Relaxed point defects in Hf3Zr5N2 (Ibam)

Each is one defect in a periodic cell, named by the atoms that it adds and removes. Nearby atoms may have rearranged, and its site needn't be the most stable one. Unless it was free, the lattice is the bulk crystal's, which may come from another functional.

One interstitial He atom (HeHf18N12Zr30), relaxed in r2SCAN with the lattice free:
61
Lattice="8.8295 0.0026 -0.0017 -13.2404 6.5793 -9.7533 26.4847 0.0088 19.5072" pbc="T T T"
Hf -4.406 6.581 -8.115
Hf -6.631 4.937 -6.501
N -4.419 5.011 -6.479
Zr -2.164 4.955 -6.502
Zr -4.393 3.378 -4.873
Hf -4.41 6.58 -4.869
Zr -0.007 6.576 -4.871
N -4.375 5.004 -3.253
Hf -2.171 4.954 -3.252
Zr 2.172 4.95 -3.243
Zr -0.035 3.21 -1.629
Zr 4.422 3.388 -1.626
Zr -0.023 6.575 -1.627
Hf 4.412 6.557 -1.626
Hf 6.596 1.615 -0.005
N 8.797 1.574 0.003
Zr 2.219 1.674 0.017
Hf 2.176 4.946 -0.016
N 4.394 5.005 0.001
Zr 6.662 4.961 0.003
Zr 4.414 0.014 1.639
Zr 8.809 3.194 1.634
Zr 4.421 3.379 1.62
Hf 4.414 6.582 1.616
Zr 8.827 6.574 1.62
N 4.464 5.013 3.228
Hf 6.66 4.951 3.246
Zr 6.586 1.626 3.251
N 8.857 1.569 3.255
Hf 11.067 1.642 3.263
Zr 11.018 4.948 3.253
Zr 8.82 3.192 4.877
Zr 13.261 3.392 4.858
Hf 11.1 4.938 6.402
Hf 15.404 1.606 6.492
N 17.624 1.555 6.5
Zr 11.068 1.662 6.509
N 13.271 5.023 6.487
Zr 15.502 4.964 6.492
Zr 17.564 3.089 8.129
Zr 13.269 3.407 8.125
He 18.668 4.901 8.145
Hf 19.892 1.659 9.745
Zr 15.393 1.603 9.761
N 17.677 1.554 9.754
Zr 19.912 4.946 9.837
N 13.313 5.022 9.766
Hf 15.491 4.957 9.765
Zr 17.655 3.193 11.376
Zr 22.071 3.397 11.395
Zr 19.899 1.643 12.994
Hf 24.248 1.64 13
N 26.457 1.574 12.998
Zr 22.068 0.015 14.627
Hf 26.498 0.011 14.613
Zr 26.455 3.202 14.622
N 26.51 1.58 16.25
Hf 28.704 1.694 16.236
Zr 24.248 1.605 16.259
Hf 26.503 0.015 17.879
Zr 30.746 0.222 17.888
